Relaxed structures: Au2Ga with Fe on 5 of 16 Au sites

The cell and atoms relaxed within their starting symmetry. The learned potential PET-MAD chose the sites of any additives.

The crystal (Au11Fe5Ga8), relaxed in r2SCAN:
24
Lattice="6.35 0.0049 0.0362 3.1806 6.8595 -0.0127 1.6379 -0.0387 8.8728" pbc="T T T"
Au 3.167 0.089 0.672
Au 3.202 6.577 0.737
Ga 1.432 2.09 0.989
Ga 4.877 2.189 1.095
Fe 7.536 4.65 1.418
Fe 5.045 4.708 1.555
Fe 1.644 0.165 2.902
Au 4.784 0.312 3.038
Au 3.096 2.807 3.01
Au 6.453 2.744 3.181
Ga 3.268 5.227 3.653
Ga 6.337 5.26 3.803
Ga 8.054 1.722 5.066
Ga 4.711 1.954 5.093
Au 4.715 6.08 5.672
Au 8.045 6.213 5.725
Fe 3.057 3.676 5.937
Au 6.489 3.675 5.977
Au 3.217 1.323 7.276
Au 6.542 1.259 7.495
Ga 6.473 5.538 7.826
Ga 9.54 5.503 7.811
Fe 8.022 3.57 8.337
Au 4.789 3.528 8.439
